Relaxed structures: Fm-3m TiN(100) on Pnma ZrPtGe(001)

12 cells of TiN(100) on 4 of ZrPtGe(001), with [01-3] along [100]; the film is strained by +3.7% and −4.7% in the plane and +0.4% along its normal. The learned potential PET-MAD placed the film on the substrate, for up to three pairs of terminations. DFT then relaxed up to 6 Å on each side of the interface, with the rest of the substrate held and the rest of the film rigid, and the same atoms of each slab alone.

The interface (24 Ge, 72 N, 24 Pt, 72 Ti and 24 Zr atoms), relaxed in r2SCAN+rVV10:
216
Lattice="0 6.6766 0 -15.9098 0 0 0 0 36" pbc="T T F"
Pt -14.916 5.768 6.549
Pt -10.938 5.768 6.549
Pt -6.961 5.768 6.549
Pt -2.983 5.768 6.549
Ge -14.921 1.685 6.551
Ge -10.943 1.685 6.551
Ge -6.966 1.685 6.551
Ge -2.988 1.685 6.551
Zr -12.932 3.506 7.211
Zr -8.954 3.506 7.211
Zr -4.977 3.506 7.211
Zr -0.999 3.506 7.211
Zr -12.931 0.283 8.105
Zr -8.954 0.283 8.105
Zr -4.976 0.283 8.105
Zr -0.999 0.283 8.105
Ge -14.917 4.923 8.807
Ge -10.94 4.923 8.807
Ge -6.963 4.923 8.807
Ge -2.985 4.923 8.807
Pt -14.915 2.354 9.135
Pt -10.938 2.354 9.135
Pt -6.961 2.354 9.135
Pt -2.983 2.354 9.135
Pt -12.926 4.282 10.141
Pt -8.949 4.282 10.141
Pt -4.971 4.282 10.141
Pt -0.994 4.282 10.141
Ge -12.927 1.703 10.562
Ge -8.95 1.703 10.562
Ge -4.972 1.703 10.562
Ge -0.995 1.703 10.562
Zr -14.916 6.505 11.043
Zr -10.939 6.505 11.043
Zr -6.962 6.505 11.043
Zr -2.984 6.505 11.043
Zr -10.946 3.128 12.084
Zr -2.981 3.139 12.126
Zr -6.952 3.155 12.062
Zr -14.921 3.125 12.157
Ge -8.948 5.016 12.518
Ge -12.941 5.058 12.548
Ge -4.957 5.082 12.503
Ge -1.006 5.043 12.583
Pt -12.974 0.987 13.015
Pt -8.948 0.954 12.985
Pt -4.955 0.992 12.995
Pt -1.006 0.985 13.032
Pt -10.907 5.663 13.923
Pt -6.975 5.72 13.894
Pt -14.93 5.748 13.996
Pt -3.001 5.734 14.01
Ge -6.962 1.591 14.347
Ge -10.913 1.53 14.369
Ge -3.014 1.609 14.473
Ge -14.953 1.616 14.551
Zr -8.966 3.478 14.84
Zr -4.982 3.586 14.778
Zr -12.847 3.523 14.857
Zr -1.055 3.589 14.969
Zr -12.852 6.622 15.786
Zr -5.086 0.003 15.925
Zr -8.779 0.169 16.174
Zr -1.201 0.348 16.234
Ge -7.017 4.81 16.217
Ge -10.778 4.808 16.344
Ge -15.01 4.898 16.356
Ge -3.034 4.917 16.458
Pt -6.769 2.331 16.672
Pt -11.012 1.977 16.785
Pt -14.12 2.132 16.838
Pt -3.7 2.255 16.802
N -8.338 0.315 18.68
N -1.546 0.846 18.662
Ti -3.497 0.031 18.76
Ti -8.911 2.316 18.796
N -6.926 3.101 18.793
Ti -4.927 3.987 18.768
Ti -7.648 5.076 18.842
N -5.548 5.933 18.769
Ti -10.346 6.16 18.807
Ti -12.962 0.655 18.943
Ti -6.243 1.108 18.87
N -10.946 1.507 18.876
N -4.215 1.991 18.886
N -13.588 2.61 18.905
Ti -2.206 2.882 18.914
Ti -11.569 3.505 18.928
N -0.304 3.648 18.949
N -9.576 4.252 18.918
Ti -14.191 4.57 18.902
N -12.289 5.409 18.851
Ti -0.89 5.55 18.925
Ti -15.605 1.708 18.976
N -2.908 4.767 18.978
N -14.881 6.476 19.042
N -3.604 0.063 20.916
Ti -8.279 0.333 20.916
N -6.267 1.171 20.907
N -8.912 2.292 20.888
Ti -6.917 3.126 20.943
N -4.939 3.955 20.872
N -7.583 5.074 20.906
Ti -5.566 5.915 20.946
N -10.245 6.206 20.929
N -12.897 0.646 20.972
Ti -1.638 0.875 20.96
Ti -10.89 1.48 20.965
N -15.55 1.732 20.997
Ti -4.273 2.011 20.952
Ti -13.565 2.587 21.01
N -2.287 2.828 20.951
N -11.566 3.428 20.957
Ti -0.291 3.688 21.034
Ti -9.57 4.252 20.975
N -14.216 4.528 20.989
Ti -2.961 4.778 21.012
Ti -12.228 5.389 21.003
N -0.96 5.629 20.971
Ti -14.882 6.468 21.04
Ti -6.261 1.171 23.036
Ti -7.585 5.082 23.029
Ti -3.618 0.059 23.067
N -8.25 0.35 23.07
Ti -12.87 0.634 23.08
N -1.631 0.899 23.094
N -10.894 1.469 23.081
Ti -15.55 1.743 23.084
N -4.279 2.014 23.073
Ti -8.907 2.291 23.054
N -13.549 2.577 23.107
Ti -2.302 2.846 23.07
N -6.925 3.126 23.07
Ti -11.557 3.423 23.066
N -0.302 3.682 23.127
Ti -4.947 3.969 23.051
N -9.572 4.242 23.095
Ti -14.224 4.52 23.093
N -2.955 4.796 23.112
N -12.222 5.36 23.116
Ti -0.975 5.623 23.078
N -5.603 5.909 23.078
Ti -10.228 6.196 23.066
N -14.882 6.47 23.134
N -3.611 0.069 25.182
Ti -8.253 0.348 25.21
N -12.891 0.625 25.182
Ti -1.624 0.904 25.21
N -6.262 1.181 25.182
Ti -10.905 1.461 25.21
N -15.543 1.738 25.182
Ti -4.276 2.017 25.21
N -8.914 2.294 25.182
Ti -13.556 2.573 25.21
N -2.285 2.851 25.182
Ti -6.927 3.13 25.21
N -11.565 3.407 25.182
Ti -0.298 3.686 25.21
N -4.936 3.963 25.182
Ti -9.579 4.242 25.21
N -14.217 4.52 25.182
Ti -2.95 4.799 25.21
N -7.588 5.076 25.182
Ti -12.23 5.355 25.21
N -0.959 5.633 25.182
Ti -5.601 5.912 25.21
N -10.24 6.189 25.182
Ti -14.882 6.468 25.21
Ti -3.612 0.069 27.295
N -8.25 0.346 27.315
Ti -12.893 0.625 27.295
N -1.621 0.903 27.315
Ti -6.263 1.181 27.295
N -10.902 1.459 27.315
Ti -15.544 1.738 27.295
N -4.273 2.016 27.315
Ti -8.915 2.294 27.295
N -13.554 2.572 27.315
Ti -2.286 2.851 27.295
N -6.925 3.128 27.315
Ti -11.567 3.407 27.295
N -0.295 3.685 27.315
Ti -4.938 3.963 27.295
N -9.576 4.241 27.315
Ti -14.218 4.52 27.295
N -2.947 4.798 27.315
Ti -7.589 5.076 27.295
N -12.228 5.354 27.315
Ti -0.96 5.633 27.295
N -5.599 5.91 27.315
Ti -10.241 6.189 27.295
N -14.88 6.467 27.315
Ti -8.251 0.347 29.3
Ti -1.622 0.903 29.3
Ti -10.903 1.46 29.3
Ti -4.274 2.016 29.3
Ti -13.555 2.572 29.3
Ti -6.925 3.129 29.3
Ti -0.296 3.685 29.3
Ti -9.577 4.242 29.3
Ti -2.948 4.798 29.3
Ti -12.229 5.354 29.3
Ti -5.6 5.911 29.3
Ti -14.88 6.467 29.3
N -3.61 0.071 29.486
N -12.89 0.627 29.486
N -6.261 1.183 29.486
N -15.542 1.74 29.486
N -8.913 2.296 29.486
N -2.284 2.853 29.486
N -11.565 3.409 29.486
N -4.936 3.965 29.486
N -14.216 4.522 29.486
N -7.587 5.078 29.486
N -0.958 5.635 29.486
N -10.239 6.191 29.486

The strained slab of Fm-3m TiN(100) alone (72 N and 72 Ti atoms), relaxed in r2SCAN+rVV10:
144
Lattice="0 6.6766 0 -15.9098 0 0 0 0 24" pbc="T T F"
N -8.253 0.356 6.666
N -1.624 0.913 6.666
N -10.905 1.469 6.666
N -4.276 2.026 6.666
N -13.557 2.582 6.666
N -6.928 3.138 6.666
N -0.298 3.695 6.666
N -9.579 4.251 6.666
N -2.95 4.808 6.666
N -12.231 5.364 6.666
N -5.602 5.92 6.666
N -14.882 6.477 6.666
Ti -3.613 0.078 6.841
Ti -12.893 0.635 6.841
Ti -6.265 1.191 6.841
Ti -15.545 1.747 6.841
Ti -8.916 2.304 6.841
Ti -2.287 2.86 6.841
Ti -11.568 3.417 6.841
Ti -4.938 3.973 6.841
Ti -14.22 4.529 6.841
Ti -7.59 5.086 6.841
Ti -0.962 5.642 6.841
Ti -10.242 6.198 6.841
N -3.613 0.078 8.817
N -12.893 0.635 8.817
N -6.264 1.191 8.817
N -15.545 1.747 8.817
N -8.916 2.304 8.817
N -2.287 2.86 8.817
N -11.568 3.417 8.817
N -4.939 3.973 8.817
N -14.219 4.529 8.817
N -7.59 5.086 8.817
N -0.961 5.642 8.817
N -10.242 6.199 8.817
Ti -8.253 0.357 8.857
Ti -1.624 0.913 8.857
Ti -10.905 1.469 8.856
Ti -4.276 2.026 8.857
Ti -13.556 2.582 8.857
Ti -6.927 3.138 8.856
Ti -0.298 3.695 8.857
Ti -9.579 4.251 8.857
Ti -2.95 4.808 8.857
Ti -12.23 5.364 8.857
Ti -5.601 5.921 8.857
Ti -14.882 6.477 8.857
Ti -3.612 0.078 10.909
Ti -12.893 0.634 10.909
Ti -6.264 1.191 10.909
Ti -15.544 1.748 10.909
Ti -8.915 2.304 10.909
Ti -2.286 2.86 10.909
Ti -11.567 3.416 10.909
Ti -4.938 3.973 10.909
Ti -14.219 4.529 10.909
Ti -7.59 5.086 10.909
Ti -0.961 5.642 10.909
Ti -10.242 6.198 10.909
N -8.253 0.356 10.972
N -1.624 0.913 10.972
N -10.904 1.469 10.972
N -4.275 2.026 10.972
N -13.556 2.582 10.972
N -6.927 3.138 10.972
N -0.298 3.695 10.972
N -9.579 4.251 10.972
N -2.95 4.808 10.972
N -12.23 5.364 10.972
N -5.601 5.92 10.972
N -14.882 6.477 10.972
N -3.611 0.078 13.046
N -12.892 0.634 13.046
N -6.263 1.191 13.046
N -15.543 1.747 13.046
N -8.914 2.304 13.046
N -2.285 2.86 13.046
N -11.566 3.416 13.046
N -4.937 3.973 13.046
N -14.217 4.529 13.046
N -7.588 5.086 13.046
N -0.959 5.642 13.046
N -10.24 6.198 13.046
Ti -8.254 0.357 13.075
Ti -1.625 0.914 13.075
Ti -10.905 1.47 13.075
Ti -4.276 2.026 13.075
Ti -13.557 2.583 13.075
Ti -6.928 3.139 13.075
Ti -0.299 3.696 13.075
Ti -9.579 4.252 13.075
Ti -2.95 4.808 13.075
Ti -12.231 5.365 13.075
Ti -5.602 5.921 13.075
Ti -14.883 6.477 13.075
Ti -3.612 0.078 15.159
N -8.251 0.356 15.179
Ti -12.893 0.635 15.159
N -1.622 0.912 15.179
Ti -6.264 1.191 15.159
N -10.903 1.469 15.179
Ti -15.545 1.747 15.159
N -4.274 2.025 15.179
Ti -8.915 2.304 15.159
N -13.554 2.581 15.179
Ti -2.286 2.86 15.159
N -6.925 3.138 15.179
Ti -11.567 3.417 15.159
N -0.296 3.694 15.179
Ti -4.938 3.973 15.159
N -9.577 4.25 15.179
Ti -14.219 4.529 15.159
N -2.948 4.807 15.179
Ti -7.59 5.086 15.159
N -12.228 5.363 15.179
Ti -0.961 5.642 15.159
N -5.599 5.92 15.179
Ti -10.241 6.198 15.159
N -14.88 6.476 15.179
Ti -8.252 0.356 17.164
Ti -1.623 0.913 17.164
Ti -10.903 1.469 17.164
Ti -4.274 2.025 17.164
Ti -13.555 2.582 17.164
Ti -6.926 3.138 17.164
Ti -0.297 3.695 17.164
Ti -9.578 4.251 17.164
Ti -2.949 4.807 17.164
Ti -12.229 5.364 17.164
Ti -5.6 5.92 17.164
Ti -14.881 6.476 17.164
N -3.61 0.08 17.35
N -12.891 0.636 17.35
N -6.262 1.193 17.35
N -15.543 1.749 17.35
N -8.913 2.306 17.35
N -2.284 2.862 17.35
N -11.565 3.418 17.35
N -4.936 3.975 17.35
N -14.217 4.531 17.35
N -7.588 5.088 17.35
N -0.959 5.644 17.35
N -10.239 6.2 17.35

The interface (24 Ge, 72 N, 24 Pt, 72 Ti and 24 Zr atoms), relaxed in r2SCAN+rVV10:
216
Lattice="0 6.6766 0 -15.9098 0 0 0 0 38.4" pbc="T T F"
Ge -14.917 1.614 7.497
Ge -10.94 1.614 7.497
Ge -6.962 1.614 7.497
Ge -2.985 1.614 7.497
Zr -12.933 3.359 8.149
Zr -8.955 3.359 8.149
Zr -4.978 3.359 8.149
Zr -1 3.359 8.149
Zr -12.93 0.261 8.938
Zr -8.952 0.261 8.938
Zr -4.975 0.261 8.938
Zr -0.997 0.261 8.938
Ge -14.919 5.024 9.231
Ge -10.941 5.024 9.231
Ge -6.964 5.024 9.231
Ge -2.986 5.024 9.231
Pt -14.915 2.379 10.013
Pt -10.938 2.379 10.013
Pt -6.96 2.379 10.013
Pt -2.983 2.379 10.013
Pt -12.927 4.326 10.869
Pt -8.949 4.326 10.869
Pt -4.972 4.326 10.869
Pt -0.994 4.326 10.869
Ge -12.927 1.68 11.338
Ge -8.949 1.68 11.338
Ge -4.972 1.68 11.338
Ge -0.994 1.68 11.338
Zr -14.917 6.441 11.743
Zr -10.939 6.441 11.743
Zr -6.962 6.441 11.743
Zr -2.984 6.441 11.743
Zr -14.915 3.157 12.829
Zr -10.938 3.157 12.829
Zr -6.96 3.157 12.829
Zr -2.983 3.157 12.829
Ge -0.958 5.075 13.247
Ge -12.929 5.06 13.311
Ge -8.947 5.077 13.29
Ge -5 5.066 13.305
Pt -12.951 0.923 13.739
Pt -5.025 0.919 13.722
Pt -0.975 0.939 13.73
Pt -8.95 0.944 13.77
Pt -2.951 5.585 14.761
Pt -14.916 5.677 14.828
Pt -10.938 5.655 14.831
Pt -6.992 5.617 14.893
Ge -2.997 1.536 15.029
Ge -10.972 1.591 15.082
Ge -14.884 1.611 15.154
Ge -6.972 1.559 15.23
Zr -1.02 3.488 15.474
Zr -9.014 3.517 15.597
Zr -4.95 3.478 15.591
Zr -12.942 3.561 15.659
Zr -4.882 6.633 16.576
Zr -12.871 0.19 16.729
Zr -0.978 0.561 16.757
Zr -9.056 0.338 16.864
Ge -15.309 5.03 17.286
Ge -2.584 5.093 17.31
Ge -10.797 4.843 17.368
Pt -3.375 2.09 17.457
Pt -11.097 2.215 17.492
Ge -7.133 5.01 17.472
Pt -6.1 2.045 17.617
Pt -14.39 2.2 17.618
Pt -8.52 2.968 18.134
Pt -1.048 3.213 18.138
Pt -4.793 4.418 18.219
Pt -13.108 4.642 18.271
Ti -3.717 2.191 20.142
Ti -10.25 1.713 20.174
Ti -14.262 0.017 20.251
N -3.002 0.292 20.307
Ti -7.63 0.557 20.328
N -12.254 0.829 20.327
Ti -0.988 1.15 20.309
N -5.663 1.396 20.287
N -14.892 1.947 20.326
Ti -12.889 2.709 20.272
N -1.655 3.089 20.328
Ti -6.373 3.361 20.299
Ti -15.503 3.935 20.28
N -4.313 4.179 20.349
Ti -2.285 5.049 20.297
Ti -11.553 5.618 20.329
N -0.309 5.873 20.276
N -9.6 6.446 20.266
N -8.303 2.526 20.373
N -10.913 3.65 20.403
Ti -8.977 4.516 20.359
N -13.567 4.726 20.373
N -6.984 5.316 20.385
Ti -4.974 6.173 20.351
N -14.243 0.014 22.35
Ti -2.985 0.318 22.399
N -7.622 0.581 22.373
Ti -12.243 0.86 22.422
N -0.989 1.13 22.354
Ti -5.633 1.43 22.427
N -10.273 1.687 22.371
Ti -14.902 1.966 22.403
N -3.648 2.239 22.355
Ti -8.307 2.522 22.441
N -12.923 2.79 22.369
Ti -1.665 3.076 22.394
N -6.304 3.358 22.374
Ti -10.951 3.61 22.415
N -15.574 3.911 22.361
Ti -4.303 4.162 22.4
N -8.953 4.479 22.393
Ti -13.572 4.736 22.414
N -2.312 5.035 22.351
Ti -6.953 5.303 22.438
N -11.593 5.583 22.382
Ti -0.326 5.86 22.4
N -4.967 6.138 22.376
Ti -9.613 6.444 22.431
Ti -14.256 0.013 24.505
N -2.979 0.296 24.532
Ti -7.625 0.572 24.503
N -12.267 0.85 24.541
Ti -0.993 1.129 24.489
N -5.632 1.409 24.538
Ti -10.276 1.683 24.523
N -14.916 1.964 24.532
Ti -3.643 2.241 24.516
N -8.286 2.523 24.541
Ti -12.931 2.791 24.51
N -1.655 3.078 24.52
Ti -6.291 3.357 24.505
N -10.937 3.634 24.547
Ti -15.577 3.915 24.499
N -4.304 4.19 24.524
Ti -8.945 4.477 24.51
N -13.589 4.745 24.526
Ti -2.315 5.027 24.49
N -6.957 5.303 24.548
Ti -11.598 5.589 24.502
N -0.328 5.858 24.53
Ti -4.967 6.139 24.497
N -9.612 6.418 24.543
N -14.249 0.017 26.619
Ti -2.982 0.297 26.648
N -7.62 0.574 26.619
Ti -12.262 0.853 26.648
N -0.991 1.13 26.619
Ti -5.633 1.409 26.648
N -10.271 1.687 26.619
Ti -14.914 1.966 26.648
N -3.642 2.243 26.619
Ti -8.285 2.522 26.648
N -12.923 2.799 26.619
Ti -1.656 3.079 26.648
N -6.294 3.356 26.619
Ti -10.937 3.635 26.648
N -15.575 3.912 26.619
Ti -4.307 4.191 26.648
N -8.945 4.468 26.619
Ti -13.588 4.748 26.648
N -2.316 5.025 26.619
Ti -6.959 5.304 26.648
N -11.597 5.581 26.619
Ti -0.33 5.86 26.648
N -4.968 6.138 26.619
Ti -9.611 6.417 26.648
Ti -14.25 0.018 28.732
Ti -7.621 0.574 28.732
Ti -0.992 1.13 28.732
Ti -10.273 1.687 28.732
Ti -3.644 2.243 28.732
Ti -12.924 2.8 28.732
Ti -6.295 3.356 28.732
Ti -15.576 3.912 28.732
Ti -8.947 4.469 28.732
Ti -2.318 5.025 28.732
Ti -11.598 5.581 28.732
Ti -4.969 6.138 28.732
N -2.979 0.295 28.752
N -12.26 0.852 28.752
N -5.631 1.408 28.752
N -14.911 1.964 28.752
N -8.282 2.521 28.752
N -1.653 3.077 28.752
N -10.934 3.634 28.752
N -4.305 4.19 28.752
N -13.585 4.746 28.752
N -6.956 5.303 28.752
N -0.327 5.859 28.752
N -9.608 6.415 28.752
Ti -2.98 0.296 30.737
Ti -12.26 0.852 30.737
Ti -5.631 1.408 30.737
Ti -14.912 1.965 30.737
Ti -8.283 2.521 30.737
Ti -1.654 3.078 30.737
Ti -10.935 3.634 30.737
Ti -4.306 4.19 30.737
Ti -13.586 4.747 30.737
Ti -6.957 5.303 30.737
Ti -0.328 5.859 30.737
Ti -9.609 6.416 30.737
N -14.248 0.019 30.923
N -7.619 0.576 30.923
N -0.99 1.132 30.923
N -10.271 1.689 30.923
N -3.641 2.245 30.923
N -12.922 2.801 30.923
N -6.293 3.358 30.923
N -15.574 3.914 30.923
N -8.945 4.471 30.923
N -2.316 5.027 30.923
N -11.596 5.583 30.923
N -4.967 6.14 30.923

The interface (24 Ge, 72 N, 24 Pt, 72 Ti and 24 Zr atoms), relaxed in r2SCAN+rVV10:
216
Lattice="0 6.6766 0 -15.9098 0 0 0 0 38.4" pbc="T T F"
Pt -12.926 0.665 7.521
Pt -8.949 0.665 7.521
Pt -4.971 0.665 7.521
Pt -0.994 0.665 7.521
Ge -14.915 1.848 8.127
Ge -10.938 1.848 8.127
Ge -6.961 1.848 8.127
Ge -2.983 1.848 8.127
Pt -14.915 5.584 8.324
Pt -10.937 5.584 8.324
Pt -6.96 5.584 8.324
Pt -2.982 5.584 8.324
Zr -12.926 3.595 8.907
Zr -8.948 3.595 8.907
Zr -4.971 3.595 8.907
Zr -0.993 3.595 8.907
Zr -12.928 0.109 10.06
Zr -8.951 0.109 10.06
Zr -4.974 0.109 10.06
Zr -0.996 0.109 10.06
Ge -14.915 4.817 10.631
Ge -10.938 4.817 10.631
Ge -6.96 4.817 10.631
Ge -2.983 4.817 10.631
Pt -14.912 2.219 10.765
Pt -10.934 2.219 10.765
Pt -6.957 2.219 10.765
Pt -2.979 2.219 10.765
Pt -12.925 4.268 11.962
Pt -8.947 4.268 11.962
Pt -4.97 4.268 11.962
Pt -0.992 4.268 11.962
Ge -12.925 1.726 12.35
Ge -8.948 1.726 12.35
Ge -4.97 1.726 12.35
Ge -0.993 1.726 12.35
Zr -14.933 6.493 12.843
Zr -10.944 6.493 12.825
Zr -6.96 6.497 12.847
Zr -2.978 6.498 12.845
Zr -10.939 3.066 13.914
Zr -6.962 3.086 13.921
Zr -14.925 3.04 13.957
Zr -2.992 3.057 13.972
Ge -12.933 5.011 14.299
Ge -8.954 5.004 14.328
Ge -4.977 5.025 14.339
Ge -1.016 4.988 14.383
Pt -12.929 0.955 14.786
Pt -8.986 0.963 14.773
Pt -4.977 1.002 14.803
Pt -0.996 0.992 14.834
Pt -14.923 5.667 15.636
Pt -10.946 5.681 15.635
Pt -6.987 5.682 15.682
Pt -2.992 5.751 15.67
Ge -7.049 1.537 16.326
Ge -10.876 1.572 16.398
Ge -14.91 1.51 16.462
Ge -2.992 1.569 16.487
Zr -12.93 3.441 16.52
Zr -5.04 3.53 16.642
Zr -8.895 3.506 16.662
Zr -1.022 3.488 16.801
Zr -12.742 0.118 17.738
Zr -5.154 0.303 17.726
Zr -9.085 6.529 17.744
Zr -0.921 6.503 17.719
Ge -11.014 4.585 17.912
Ge -14.683 4.814 17.965
Ge -3.212 4.903 17.977
Ge -6.922 4.919 18.149
N -12.237 0.627 20.035
N -5.474 1.124 20.022
N -9.446 6.269 20.121
N -8.169 2.299 20.225
Ti -8.853 4.251 20.23
N -0.291 5.74 20.243
Ti -7.424 0.334 20.282
Ti -10.144 1.542 20.291
N -14.834 1.793 20.306
Ti -3.52 2.046 20.334
Ti -12.87 2.61 20.323
N -1.553 2.915 20.279
Ti -6.215 3.094 20.278
N -10.85 3.418 20.294
Ti -15.505 3.716 20.327
Ti -11.515 5.383 20.325
Ti -4.797 5.822 20.349
Ti -14.261 6.439 20.336
N -2.823 0.156 20.371
Ti -0.874 1.065 20.423
N -4.221 3.923 20.365
N -13.493 4.535 20.385
Ti -2.16 4.851 20.365
N -6.825 5.037 20.418
N -7.517 0.359 22.348
Ti -12.178 0.629 22.327
Ti -5.533 1.167 22.343
N -10.172 1.479 22.316
N -12.825 2.589 22.345
N -8.85 4.258 22.324
Ti -9.489 6.219 22.311
Ti -2.873 0.094 22.42
N -0.886 0.951 22.421
Ti -14.796 1.778 22.423
N -3.55 2.032 22.369
Ti -8.188 2.31 22.367
N -6.196 3.115 22.351
Ti -10.834 3.445 22.382
N -15.479 3.725 22.39
Ti -4.208 3.981 22.419
Ti -13.491 4.555 22.413
N -2.216 4.838 22.41
Ti -6.865 5.067 22.415
N -11.493 5.383 22.372
Ti -0.236 5.683 22.404
N -4.858 5.925 22.386
N -14.154 6.503 22.388
Ti -1.559 2.906 22.452
N -2.881 0.095 24.533
Ti -7.522 0.365 24.472
N -12.156 0.649 24.49
Ti -0.886 0.939 24.505
N -5.535 1.197 24.499
Ti -10.168 1.48 24.454
N -14.807 1.764 24.532
Ti -3.547 2.041 24.489
N -8.184 2.312 24.503
Ti -12.817 2.594 24.475
N -1.553 2.877 24.541
Ti -6.207 3.135 24.483
N -10.833 3.428 24.513
Ti -15.475 3.711 24.498
N -4.214 3.979 24.534
Ti -8.854 4.258 24.472
N -13.485 4.542 24.53
Ti -2.224 4.818 24.493
N -6.862 5.091 24.524
Ti -11.484 5.383 24.467
N -0.227 5.659 24.529
Ti -4.874 5.926 24.49
N -9.506 6.211 24.484
Ti -14.142 6.493 24.485
Ti -2.881 0.09 26.63
N -7.519 0.367 26.601
Ti -12.162 0.647 26.63
N -0.89 0.924 26.601
Ti -5.533 1.203 26.63
N -10.171 1.48 26.601
Ti -14.813 1.759 26.63
N -3.542 2.037 26.601
Ti -8.184 2.316 26.63
N -12.822 2.593 26.601
Ti -1.555 2.872 26.63
N -6.193 3.149 26.601
Ti -10.836 3.429 26.63
N -15.474 3.706 26.601
Ti -4.207 3.985 26.63
N -8.845 4.262 26.601
Ti -13.487 4.541 26.63
N -2.216 4.818 26.601
Ti -6.858 5.098 26.63
N -11.496 5.375 26.601
Ti -0.229 5.654 26.63
N -4.867 5.931 26.601
Ti -9.51 6.21 26.63
N -14.148 6.488 26.601
N -2.878 0.089 28.735
Ti -7.52 0.367 28.714
N -12.159 0.645 28.735
Ti -0.891 0.924 28.714
N -5.53 1.202 28.735
Ti -10.172 1.48 28.714
N -14.811 1.758 28.735
Ti -3.543 2.037 28.714
N -8.182 2.314 28.735
Ti -12.824 2.593 28.714
N -1.552 2.871 28.735
Ti -6.194 3.149 28.714
N -10.833 3.427 28.735
Ti -15.475 3.706 28.714
N -4.204 3.984 28.735
Ti -8.846 4.262 28.714
N -13.485 4.54 28.735
Ti -2.217 4.819 28.714
N -6.856 5.096 28.735
Ti -11.498 5.375 28.714
N -0.227 5.653 28.735
Ti -4.869 5.931 28.714
N -9.507 6.209 28.735
Ti -14.149 6.488 28.714
Ti -2.879 0.089 30.719
Ti -12.16 0.646 30.719
Ti -5.531 1.202 30.719
Ti -14.811 1.758 30.719
Ti -8.182 2.315 30.719
Ti -1.553 2.871 30.719
Ti -10.834 3.428 30.719
Ti -4.205 3.984 30.719
Ti -13.486 4.54 30.719
Ti -6.856 5.097 30.719
Ti -0.228 5.653 30.719
Ti -9.508 6.209 30.719
N -7.518 0.369 30.905
N -0.889 0.926 30.905
N -10.17 1.482 30.905
N -3.541 2.038 30.905
N -12.822 2.595 30.905
N -6.192 3.151 30.905
N -15.473 3.708 30.905
N -8.844 4.264 30.905
N -2.215 4.82 30.905
N -11.496 5.377 30.905
N -4.867 5.933 30.905
N -14.147 6.49 30.905
